Relaxed structures from a DFT study of Zn on W's site at the coherent twin boundary on (112) in W (Im-3m)

They can include metastable forms and reference structures, such as a clean host or a free molecule. Learned potentials proposed many of the starting structures, and made any amorphous part.

A guest at one site (W167Zn), relaxed in r2SCAN with the slip held:
168
Lattice="0 -8.9631 0 8.2331 4.4815 0 0 0 36.4246" pbc="T T T"
W 0.912 -6.722 1.214
W 3.66 -6.722 1.216
W 0.914 -2.241 1.216
W 3.657 -2.241 1.215
W 6.403 -2.241 1.216
W 6.403 2.241 1.217
W 0.003 -4.481 2.512
W 2.748 -4.482 2.508
W 5.49 -4.479 2.509
W 0.003 -0.001 2.512
W 2.748 0 2.508
W 5.49 -0.002 2.509
W 1.837 -6.722 3.804
W 1.835 -2.241 3.809
W 4.579 -2.241 3.807
W 7.322 -2.241 3.8
W 4.578 2.241 3.814
W 7.321 2.241 3.804
W 0.924 -4.478 5.086
W 3.672 -4.484 5.091
W 6.415 -4.48 5.095
W 0.924 -0.003 5.086
W 3.672 0.003 5.091
W 6.415 -0.001 5.095
W 0.008 -6.722 6.379
W 2.729 -6.722 6.4
W 2.741 -2.241 6.392
W 5.484 -2.241 6.39
W 5.5 2.241 6.398
W 8.231 2.241 6.392
W 1.84 -4.479 7.659
W 4.579 -4.487 7.652
W 7.338 -4.461 7.672
W 1.84 -0.002 7.659
W 4.579 0.005 7.652
W 7.338 -0.021 7.672
Zn 0.851 -6.722 9.022
W 3.655 -6.722 9.022
W 0.899 -2.241 9.022
W 3.668 -2.241 9.022
W 6.33 -2.241 9.022
W 6.399 2.241 9.022
W 1.84 -4.479 10.385
W 4.579 -4.487 10.393
W 7.338 -4.461 10.372
W 1.84 -0.002 10.385
W 4.579 0.005 10.393
W 7.338 -0.021 10.372
W 2.729 -6.722 11.645
W 5.5 2.241 11.647
W 0.008 -6.722 11.666
W 2.741 -2.241 11.652
W 5.484 -2.241 11.654
W 8.231 2.241 11.653
W 6.415 -4.48 12.95
W 6.415 -0.001 12.95
W 0.924 -4.478 12.959
W 3.672 -4.484 12.954
W 0.924 -0.003 12.959
W 3.672 0.003 12.954
W 1.837 -6.722 14.241
W 1.835 -2.241 14.236
W 4.579 -2.241 14.237
W 7.322 -2.241 14.245
W 4.578 2.241 14.23
W 7.321 2.241 14.241
W 0.003 -4.481 15.533
W 2.748 -4.482 15.536
W 5.49 -4.479 15.536
W 0.003 -0.001 15.533
W 2.748 0 15.536
W 5.49 -0.002 15.536
W 0.912 -6.722 16.83
W 3.66 -6.722 16.829
W 0.914 -2.241 16.829
W 3.657 -2.241 16.829
W 6.403 -2.241 16.828
W 6.403 2.241 16.828
W 1.827 -4.482 18.124
W 4.572 -4.481 18.125
W 7.315 -4.482 18.126
W 1.827 0 18.124
W 4.572 0 18.125
W 7.315 0.001 18.126
W 2.741 -6.722 19.42
W 2.74 -2.241 19.42
W 5.484 -2.241 19.42
W 8.229 -2.241 19.42
W 5.484 2.241 19.421
W 8.229 2.241 19.42
W 0.909 -4.481 20.716
W 3.653 -4.482 20.716
W 6.398 -4.482 20.716
W 0.909 0 20.716
W 3.653 0 20.716
W 6.398 0.001 20.716
W 1.821 -6.722 22.013
W 1.822 -2.241 22.013
W 4.567 -2.241 22.012
W 7.31 -2.241 22.013
W 4.566 2.241 22.012
W 7.31 2.241 22.012
W 2.734 -4.482 23.299
W 5.478 -4.482 23.3
W 8.223 -4.481 23.3
W 2.734 0 23.299
W 5.478 0 23.3
W 8.223 0 23.3
W 0.919 -6.722 24.6
W 3.662 -6.722 24.6
W 0.918 -2.241 24.6
W 3.663 -2.241 24.6
W 6.407 -2.241 24.6
W 6.407 2.241 24.6
W 1.828 -4.481 25.864
W 4.573 -4.482 25.863
W 7.317 -4.482 25.864
W 1.828 0 25.864
W 4.573 0 25.863
W 7.317 0 25.864
W 0.024 -6.722 27.235
W 2.77 -6.722 27.235
W 0.025 -2.241 27.235
W 2.77 -2.241 27.235
W 5.514 -2.241 27.235
W 5.514 2.241 27.235
W 1.828 -4.481 28.605
W 4.573 -4.482 28.606
W 7.317 -4.482 28.605
W 1.828 0 28.605
W 4.573 0 28.606
W 7.317 0 28.605
W 0.919 -6.722 29.869
W 3.662 -6.722 29.869
W 0.918 -2.241 29.87
W 3.663 -2.241 29.869
W 6.407 -2.241 29.869
W 6.407 2.241 29.869
W 2.734 -4.482 31.17
W 5.478 -4.482 31.17
W 8.223 -4.481 31.169
W 2.734 0 31.17
W 5.478 0 31.17
W 8.223 0 31.169
W 1.821 -6.722 32.457
W 1.822 -2.241 32.457
W 4.567 -2.241 32.457
W 7.31 -2.241 32.456
W 4.566 2.241 32.457
W 7.31 2.241 32.457
W 0.909 -4.481 33.753
W 3.653 -4.482 33.753
W 6.398 -4.482 33.753
W 0.909 0 33.753
W 3.653 0 33.753
W 6.398 0.001 33.753
W 2.741 -6.722 35.049
W 2.74 -2.241 35.049
W 5.484 -2.241 35.05
W 8.229 -2.241 35.049
W 5.484 2.241 35.048
W 8.229 2.241 35.049
W 1.827 -4.482 36.345
W 4.572 -4.481 36.344
W 7.315 -4.482 36.343
W 1.827 0 36.345
W 4.572 0 36.344
W 7.315 0.001 36.343

A guest at one site (W167Zn), relaxed in r2SCAN with the slip held:
168
Lattice="0 -8.9631 0 8.2331 4.4815 0 0 0 36.4246" pbc="T T T"
W 0.916 -6.721 1.219
W 3.66 -6.723 1.219
W 0.916 -2.242 1.219
W 3.66 -2.24 1.219
W 6.405 -2.243 1.218
W 6.405 2.243 1.218
W 0 -4.482 2.511
W 2.748 -4.482 2.517
W 5.493 -4.482 2.514
W 0.005 0 2.512
W 2.749 0 2.509
W 5.485 0 2.525
W 1.839 -6.718 3.807
W 1.839 -2.245 3.807
W 4.586 -2.234 3.808
W 7.324 -2.237 3.806
W 4.586 2.234 3.808
W 7.324 2.237 3.806
W 0.919 -4.482 5.094
W 3.678 -4.482 5.09
W 6.41 -4.482 5.097
W 0.915 0 5.071
W 3.643 0 5.134
W 6.431 0 5.103
W 0.019 -6.755 6.409
W 2.756 -6.706 6.389
W 2.756 -2.257 6.389
W 0.019 -2.208 6.409
W 5.495 -2.238 6.39
W 5.495 2.238 6.39
W 1.84 -4.482 7.637
Zn 1.844 0 7.626
W 4.6 -4.482 7.665
W 7.308 -4.482 7.66
W 4.617 0 7.658
W 7.336 0 7.664
W 0.891 -6.717 9.033
W 3.644 -6.735 8.995
W 0.891 -2.246 9.033
W 3.644 -2.228 8.995
W 6.394 -2.242 9.033
W 6.394 2.242 9.033
W 1.829 0 10.326
W 1.829 -4.482 10.379
W 4.565 -4.482 10.386
W 7.321 -4.482 10.399
W 4.581 0 10.389
W 7.323 0 10.394
W 8.232 -2.241 11.646
W 8.232 2.241 11.646
W 2.741 -6.727 11.652
W 2.741 -2.236 11.652
W 5.484 -2.241 11.654
W 5.484 2.241 11.654
W 0.924 -4.482 12.948
W 3.662 -4.482 12.945
W 0.922 0 12.936
W 3.661 0 12.938
W 6.409 -4.482 12.953
W 6.413 0 12.953
W 1.836 -6.723 14.234
W 1.836 -2.24 14.234
W 4.579 -2.24 14.237
W 7.324 -2.242 14.237
W 4.579 2.24 14.237
W 7.324 2.242 14.237
W 0.004 -4.482 15.534
W 2.747 -4.482 15.531
W 5.49 -4.482 15.533
W 0.004 0 15.532
W 2.745 0 15.531
W 5.49 0 15.531
W 0.916 -6.722 16.828
W 3.66 -6.723 16.828
W 0.916 -2.241 16.828
W 3.66 -2.24 16.828
W 6.405 -2.241 16.828
W 6.405 2.241 16.828
W 1.831 -4.482 18.124
W 4.574 -4.482 18.123
W 7.318 -4.482 18.122
W 1.831 0 18.123
W 4.575 0 18.123
W 7.318 0 18.123
W 0 -6.722 19.419
W 2.744 -6.723 19.419
W 0 -2.241 19.419
W 2.744 -2.241 19.419
W 5.488 -2.241 19.42
W 5.488 2.241 19.42
W 0.913 -4.482 20.715
W 3.657 -4.482 20.716
W 6.401 -4.482 20.715
W 0.913 0 20.715
W 3.657 0 20.715
W 6.402 0 20.715
W 1.825 -6.722 22.012
W 1.825 -2.241 22.012
W 4.569 -2.241 22.012
W 7.314 -2.24 22.012
W 4.569 2.241 22.012
W 7.314 2.24 22.012
W 2.736 -4.482 23.299
W 5.481 -4.482 23.299
W 8.226 -4.482 23.299
W 2.736 0 23.299
W 5.481 0 23.299
W 8.225 0 23.299
W 0.919 -6.722 24.6
W 3.663 -6.723 24.6
W 0.919 -2.241 24.6
W 3.663 -2.241 24.6
W 6.407 -2.241 24.6
W 6.407 2.241 24.6
W 1.828 -4.482 25.865
W 4.572 -4.482 25.865
W 7.316 -4.482 25.864
W 1.828 0 25.865
W 4.572 0 25.865
W 7.316 0 25.865
W 0.016 -6.723 27.236
W 2.76 -6.722 27.235
W 0.016 -2.24 27.236
W 2.76 -2.241 27.235
W 5.506 -2.24 27.236
W 5.506 2.24 27.236
W 1.821 -4.482 28.607
W 4.566 -4.482 28.606
W 7.311 -4.482 28.606
W 1.821 0 28.607
W 4.566 0 28.606
W 7.31 0 28.608
W 0.913 -6.722 29.871
W 3.657 -6.722 29.871
W 0.913 -2.241 29.871
W 3.657 -2.241 29.871
W 6.401 -2.24 29.871
W 6.401 2.24 29.871
W 2.73 -4.482 31.171
W 5.475 -4.482 31.171
W 8.219 -4.482 31.172
W 2.731 0 31.172
W 5.474 0 31.172
W 8.219 0 31.172
W 1.819 -6.722 32.459
W 1.819 -2.241 32.459
W 4.564 -2.241 32.46
W 7.309 -2.24 32.459
W 4.564 2.241 32.46
W 7.309 2.24 32.459
W 0.908 -4.482 33.757
W 3.651 -4.482 33.756
W 6.397 -4.482 33.757
W 0.908 0 33.756
W 3.652 0 33.757
W 6.396 0 33.755
W 2.74 -6.723 35.053
W 2.74 -2.24 35.053
W 5.484 -2.241 35.051
W 8.229 -2.24 35.05
W 5.484 2.241 35.051
W 8.229 2.24 35.05
W 1.828 -4.482 36.347
W 4.57 -4.482 36.349
W 7.316 -4.482 36.347
W 4.574 0 36.348
W 7.314 0 36.349
W 1.827 0 36.35

A guest at one site (W167Zn), relaxed in r2SCAN with the slip held:
168
Lattice="0 -8.9631 0 8.2331 4.4815 0 0 0 36.4246" pbc="T T T"
W 0.92 -6.722 1.21
W 3.656 -6.722 1.222
W 0.917 -2.241 1.217
W 3.662 -2.241 1.217
W 6.407 -2.241 1.219
W 6.404 2.241 1.214
W 0.005 -4.478 2.506
W 2.753 -4.486 2.505
W 5.489 -4.485 2.506
W 0.005 -0.004 2.506
W 2.753 0.005 2.505
W 5.489 0.003 2.506
W 1.818 -6.722 3.828
W 1.838 -2.241 3.801
W 4.574 -2.241 3.808
W 7.318 -2.241 3.781
W 4.596 2.241 3.812
W 7.315 2.241 3.802
W 0.929 -4.459 5.077
W 3.667 -4.485 5.087
W 6.43 -4.454 5.108
W 0.929 -0.022 5.077
W 3.667 0.003 5.087
W 6.43 -0.028 5.108
Zn 0.009 -6.722 6.385
W 2.767 -6.722 6.379
W 2.736 -2.241 6.398
W 5.458 -2.241 6.389
W 5.483 2.241 6.391
W 8.222 2.241 6.385
W 1.8 -4.51 7.627
W 1.8 0.028 7.627
W 4.572 -4.48 7.657
W 7.302 -4.495 7.67
W 4.572 -0.001 7.657
W 7.302 0.014 7.67
W 0.912 -6.722 9.021
W 3.649 -6.722 9.021
W 0.905 -2.241 9.02
W 3.63 -2.241 9.014
W 6.386 -2.241 9.005
W 6.389 2.241 9.021
W 1.843 -4.485 10.381
W 4.585 -4.482 10.392
W 7.332 -4.483 10.392
W 1.843 0.004 10.381
W 4.585 0.001 10.392
W 7.332 0.001 10.392
W 0.003 -2.241 11.647
W 5.493 -2.241 11.648
W 8.232 -2.241 11.647
W 2.745 -6.722 11.653
W 2.744 -2.241 11.654
W 5.49 2.241 11.658
W 0.928 -4.482 12.952
W 3.672 -4.48 12.95
W 6.418 -4.481 12.952
W 0.928 0.001 12.952
W 3.672 -0.002 12.95
W 6.418 -0.001 12.952
W 1.836 -6.722 14.238
W 1.837 -2.241 14.239
W 4.581 -2.241 14.239
W 7.326 -2.241 14.239
W 4.581 2.241 14.241
W 7.327 2.241 14.24
W 0.004 -4.482 15.536
W 2.749 -4.481 15.536
W 5.492 -4.481 15.535
W 0.004 0 15.536
W 2.749 -0.001 15.536
W 5.492 0 15.535
W 0.916 -6.722 16.83
W 3.66 -6.722 16.831
W 0.915 -2.241 16.831
W 3.66 -2.241 16.83
W 6.404 -2.241 16.831
W 6.404 2.241 16.831
W 1.829 -4.482 18.126
W 4.573 -4.482 18.127
W 7.317 -4.481 18.126
W 1.829 0 18.126
W 4.573 0 18.127
W 7.317 0 18.126
W 2.741 -6.722 19.421
W 2.741 -2.241 19.422
W 5.485 -2.241 19.422
W 8.23 -2.241 19.422
W 5.486 2.241 19.422
W 8.23 2.241 19.422
W 0.909 -4.481 20.717
W 3.653 -4.482 20.717
W 6.398 -4.482 20.717
W 0.909 0 20.717
W 3.653 0 20.717
W 6.398 0 20.717
W 1.821 -6.722 22.013
W 1.821 -2.241 22.013
W 4.565 -2.241 22.013
W 7.31 -2.241 22.014
W 4.565 2.241 22.013
W 7.309 2.241 22.014
W 2.732 -4.482 23.3
W 5.476 -4.481 23.301
W 8.221 -4.482 23.301
W 2.732 0 23.3
W 5.476 0 23.301
W 8.221 0 23.301
W 0.914 -6.722 24.601
W 3.659 -6.722 24.601
W 0.914 -2.241 24.601
W 3.658 -2.241 24.601
W 6.402 -2.241 24.601
W 6.403 2.241 24.601
W 1.823 -4.481 25.866
W 4.567 -4.482 25.866
W 7.311 -4.481 25.866
W 1.823 0 25.866
W 4.567 0 25.866
W 7.311 0 25.866
W 0.013 -6.722 27.235
W 2.758 -6.722 27.236
W 0.014 -2.241 27.237
W 2.759 -2.241 27.236
W 5.504 -2.241 27.237
W 5.503 2.241 27.237
W 1.827 -4.482 28.606
W 4.572 -4.482 28.606
W 7.316 -4.482 28.607
W 1.827 0 28.606
W 4.572 0 28.606
W 7.316 0 28.607
W 0.919 -6.722 29.871
W 3.662 -6.722 29.871
W 0.919 -2.241 29.87
W 3.663 -2.241 29.871
W 6.407 -2.241 29.87
W 6.407 2.241 29.871
W 2.737 -4.482 31.171
W 5.481 -4.482 31.17
W 8.226 -4.482 31.17
W 2.737 0 31.171
W 5.481 0.001 31.17
W 8.226 0 31.17
W 1.825 -6.722 32.458
W 1.825 -2.241 32.458
W 4.57 -2.241 32.459
W 7.315 -2.241 32.458
W 4.57 2.241 32.458
W 7.315 2.241 32.458
W 0.915 -4.482 33.755
W 3.659 -4.481 33.754
W 6.404 -4.483 33.753
W 0.915 0 33.755
W 3.659 0 33.754
W 6.404 0.001 33.753
W -0.001 -6.722 35.053
W 2.749 -6.722 35.052
W 0.002 -2.241 35.05
W 2.745 -2.241 35.051
W 5.491 -2.241 35.051
W 5.49 2.241 35.052
W 1.833 -4.482 36.345
W 4.579 -4.478 36.344
W 7.322 -4.482 36.346
W 1.833 0.001 36.345
W 4.579 -0.003 36.344
W 7.322 0 36.346

A guest at one site (W167Zn), relaxed in r2SCAN with the slip held:
168
Lattice="0 -8.9631 0 8.2331 4.4815 0 0 0 36.4246" pbc="T T T"
Zn 0.917 -6.722 1.212
W 3.685 -6.722 1.211
W 0.917 -2.241 1.212
W 3.668 -2.241 1.217
W 6.383 -2.241 1.212
W 6.397 2.241 1.204
W 2.729 -4.508 2.489
W 5.495 -4.48 2.508
W 2.729 0.026 2.489
W 5.495 -0.001 2.508
W 8.228 0.024 2.513
W 8.228 4.458 2.513
W 1.842 -6.722 3.82
W 1.844 -2.241 3.801
W 4.565 -2.241 3.793
W 7.346 -2.241 3.771
W 4.584 2.241 3.8
W 7.324 2.241 3.799
W 0.923 -4.479 5.086
W 3.671 -4.478 5.087
W 6.409 -4.477 5.088
W 0.923 -0.002 5.086
W 3.671 -0.004 5.087
W 6.409 -0.004 5.088
W 2.739 -6.722 6.384
W 2.744 -2.241 6.384
W 5.494 -2.241 6.374
W 8.227 -2.241 6.388
W 5.486 2.241 6.379
W 8.231 2.241 6.38
W 1.833 -4.48 7.645
W 4.574 -4.484 7.647
W 7.32 -4.482 7.649
W 1.833 -0.001 7.645
W 4.574 0.002 7.647
W 7.32 0 7.649
W 0.902 -6.722 9.018
W 3.646 -6.722 9.012
W 0.904 -2.241 9.019
W 3.647 -2.241 9.017
W 6.39 -2.241 9.016
W 6.393 2.241 9.017
W 1.837 -4.481 10.389
W 4.583 -4.481 10.389
W 7.326 -4.48 10.39
W 1.837 -0.001 10.389
W 4.583 0 10.389
W 7.326 -0.001 10.39
W 0 -6.722 11.654
W 2.744 -6.722 11.652
W 2.744 -2.241 11.653
W 5.488 -2.241 11.652
W 5.488 2.241 11.651
W 8.232 2.241 11.652
W 0.926 -4.482 12.953
W 3.671 -4.482 12.953
W 6.415 -4.481 12.954
W 0.926 0 12.953
W 3.671 0 12.953
W 6.415 0 12.954
W 1.837 -6.722 14.241
W 1.836 -2.241 14.241
W 4.581 -2.241 14.24
W 7.325 -2.241 14.24
W 4.581 2.241 14.24
W 7.325 2.241 14.24
W 0.004 -4.482 15.537
W 2.748 -4.482 15.537
W 5.493 -4.481 15.537
W 0.004 0 15.537
W 2.748 0 15.537
W 5.493 0 15.537
W 0.916 -6.722 16.832
W 3.66 -6.722 16.832
W 0.916 -2.241 16.832
W 3.66 -2.241 16.833
W 6.405 -2.241 16.832
W 6.405 2.241 16.832
W 1.83 -4.482 18.128
W 4.574 -4.482 18.128
W 7.318 -4.481 18.127
W 1.83 0 18.128
W 4.574 0 18.128
W 7.318 0 18.127
W 2.743 -6.722 19.423
W 2.743 -2.241 19.423
W 5.487 -2.241 19.423
W 8.231 -2.241 19.423
W 5.487 2.241 19.423
W 8.232 2.241 19.423
W 0.911 -4.481 20.719
W 3.655 -4.481 20.718
W 6.399 -4.482 20.718
W 0.911 0 20.719
W 3.655 0 20.718
W 6.399 0 20.718
W 1.822 -6.722 22.015
W 1.822 -2.241 22.015
W 4.567 -2.241 22.015
W 7.311 -2.241 22.015
W 4.567 2.241 22.015
W 7.311 2.241 22.015
W 2.733 -4.482 23.302
W 5.478 -4.482 23.302
W 8.222 -4.481 23.302
W 2.733 0 23.302
W 5.478 0 23.302
W 8.222 0 23.302
W 0.915 -6.722 24.603
W 3.659 -6.722 24.602
W 0.915 -2.241 24.603
W 3.66 -2.241 24.602
W 6.404 -2.241 24.603
W 6.404 2.241 24.602
W 1.823 -4.482 25.867
W 4.568 -4.482 25.866
W 7.311 -4.482 25.867
W 1.823 0 25.867
W 4.568 0 25.866
W 7.311 0 25.867
W 0.013 -6.722 27.241
W 2.756 -6.722 27.238
W 0.012 -2.241 27.238
W 2.756 -2.241 27.239
W 5.502 -2.241 27.239
W 5.5 2.241 27.237
W 1.824 -4.481 28.61
W 4.569 -4.481 28.607
W 7.314 -4.483 28.607
W 1.824 -0.001 28.61
W 4.569 0 28.607
W 7.314 0.002 28.607
W 0.914 -6.722 29.875
W 3.663 -6.722 29.874
W 0.917 -2.241 29.874
W 3.659 -2.241 29.873
W 6.404 -2.241 29.874
W 6.404 2.241 29.876
W 2.736 -4.482 31.173
W 5.481 -4.478 31.173
W 8.224 -4.482 31.175
W 2.736 0.001 31.173
W 5.481 -0.003 31.173
W 8.224 0 31.175
W 1.826 -6.722 32.456
W 1.824 -2.241 32.463
W 4.567 -2.241 32.463
W 7.314 -2.241 32.462
W 4.561 2.241 32.469
W 7.311 2.241 32.46
W 0.914 -4.478 33.755
W 3.66 -4.486 33.753
W 6.398 -4.486 33.754
W 0.914 -0.004 33.755
W 3.66 0.005 33.753
W 6.398 0.004 33.754
W 5.482 -2.241 35.05
W 8.227 -2.241 35.029
W 8.224 2.241 35.048
W 2.721 -6.722 35.081
W 2.744 -2.241 35.05
W 5.505 2.241 35.057
W 1.839 -4.459 36.334
W 4.572 -4.483 36.339
W 1.839 -0.023 36.334
W 4.572 0.001 36.339
W 7.34 -4.454 36.359
W 7.34 -0.028 36.359

A guest at one site (W167Zn), relaxed in r2SCAN with the slip held:
168
Lattice="0 -8.9631 0 8.2331 4.4815 0 0 0 36.4246" pbc="T T T"
W 0.906 -6.699 1.218
W 3.64 -6.749 1.193
W 0.906 -2.265 1.218
W 3.64 -2.214 1.193
W 6.407 -2.242 1.213
W 6.407 2.242 1.213
W 0.003 -4.482 2.503
W 2.755 -4.482 2.504
W 5.478 -4.482 2.496
W 0.025 0 2.472
W 2.751 0 2.523
W 5.497 0 2.502
W 1.835 -6.72 3.799
W 1.835 -2.243 3.799
W 4.582 -2.244 3.8
W 7.32 -2.245 3.801
W 4.582 2.244 3.8
W 7.32 2.245 3.801
W 0.925 -4.482 5.081
W 3.671 -4.482 5.084
W 6.42 -4.482 5.075
W 0.921 0 5.088
W 3.67 0 5.081
W 6.413 0 5.08
W 2.741 -6.723 6.382
W 2.741 -2.24 6.382
W 5.485 -2.238 6.385
W 8.229 -2.241 6.384
W 5.485 2.238 6.385
W 8.229 2.241 6.384
W 1.835 -4.482 7.648
W 4.579 -4.482 7.645
W 7.321 -4.482 7.647
W 1.836 0 7.642
W 4.577 0 7.647
W 7.325 0 7.648
W 0.904 -6.723 9.018
W 3.648 -6.722 9.02
W 0.904 -2.24 9.018
W 3.648 -2.241 9.02
W 6.392 -2.24 9.018
W 6.392 2.24 9.018
W 1.838 -4.482 10.39
W 4.583 -4.482 10.389
W 7.327 -4.482 10.39
W 1.839 0 10.388
W 4.583 0 10.39
W 7.328 0 10.389
W 0.001 -6.722 11.653
W 2.745 -6.723 11.653
W 0.001 -2.241 11.653
W 2.745 -2.241 11.653
W 5.49 -2.241 11.654
W 5.49 2.241 11.654
W 0.927 -4.482 12.955
W 3.672 -4.482 12.955
W 6.416 -4.482 12.954
W 0.927 0 12.954
W 3.672 0 12.954
W 6.416 0 12.955
W 1.837 -6.722 14.241
W 1.837 -2.241 14.241
W 4.582 -2.241 14.241
W 7.326 -2.241 14.241
W 4.582 2.241 14.241
W 7.326 2.241 14.241
W 0.005 -4.482 15.538
W 2.749 -4.482 15.538
W 5.493 -4.482 15.538
W 0.005 0 15.538
W 2.749 0 15.538
W 5.493 0 15.538
W 0.917 -6.722 16.833
W 3.661 -6.722 16.833
W 0.917 -2.241 16.833
W 3.661 -2.241 16.833
W 6.405 -2.241 16.833
W 6.405 2.241 16.833
W 1.83 -4.482 18.128
W 4.574 -4.482 18.128
W 7.318 -4.482 18.129
W 1.83 0 18.128
W 4.574 0 18.128
W 7.318 0 18.129
W 2.743 -6.722 19.424
W 2.743 -2.241 19.424
W 5.487 -2.241 19.424
W 8.231 -2.241 19.424
W 5.487 2.241 19.424
W 8.231 2.241 19.424
W 0.91 -4.482 20.719
W 3.654 -4.482 20.719
W 6.399 -4.482 20.719
W 0.91 0 20.719
W 3.654 0 20.719
W 6.399 0 20.719
W 1.822 -6.722 22.016
W 1.822 -2.241 22.016
W 4.566 -2.241 22.016
W 7.31 -2.241 22.016
W 4.566 2.241 22.016
W 7.31 2.241 22.016
W 2.732 -4.482 23.302
W 5.476 -4.482 23.302
W 8.22 -4.482 23.303
W 2.732 0 23.303
W 5.476 0 23.303
W 8.221 0 23.302
W 0.914 -6.723 24.604
W 3.658 -6.722 24.604
W 0.914 -2.241 24.604
W 3.658 -2.241 24.604
W 6.402 -2.24 24.603
W 6.402 2.24 24.603
W 1.821 -4.482 25.867
W 4.565 -4.482 25.868
W 7.309 -4.482 25.867
W 1.82 0 25.869
W 4.566 0 25.867
W 7.309 0 25.868
W 0.011 -6.722 27.237
W 2.755 -6.723 27.239
W 0.011 -2.241 27.237
W 2.755 -2.24 27.239
W 5.501 -2.241 27.239
W 5.501 2.241 27.239
W 1.824 -4.482 28.609
W 4.567 -4.482 28.609
W 7.315 -4.482 28.61
W 1.823 0 28.615
W 4.571 0 28.61
W 7.313 0 28.612
W 0.918 -6.723 29.875
W 3.663 -6.723 29.873
W 0.918 -2.24 29.875
W 3.663 -2.24 29.873
W 6.407 -2.243 29.872
W 6.407 2.243 29.872
W 2.734 -4.482 31.176
W 5.479 -4.482 31.177
W 8.222 -4.482 31.176
W 2.739 0 31.169
W 5.472 0 31.182
W 8.222 0 31.173
W 1.825 -6.72 32.458
W 1.825 -2.243 32.458
W 4.572 -2.237 32.456
W 7.31 -2.238 32.457
W 4.572 2.237 32.456
W 7.31 2.238 32.457
W 0.908 0 33.734
W 0.904 -4.482 33.753
W 3.656 -4.482 33.754
W 6.395 -4.482 33.755
W 3.634 0 33.785
W 6.415 0 33.761
W 2.753 -6.699 35.039
W 2.753 -2.265 35.039
W 5.485 -2.24 35.044
W 5.485 2.24 35.044
W 0.019 -6.749 35.064
W 0.019 -2.214 35.064
W 1.83 -4.482 36.341
W 4.581 -4.482 36.346
W 7.295 -4.482 36.342
Zn 1.83 0 36.341
W 4.597 0 36.34
W 7.311 0 36.335
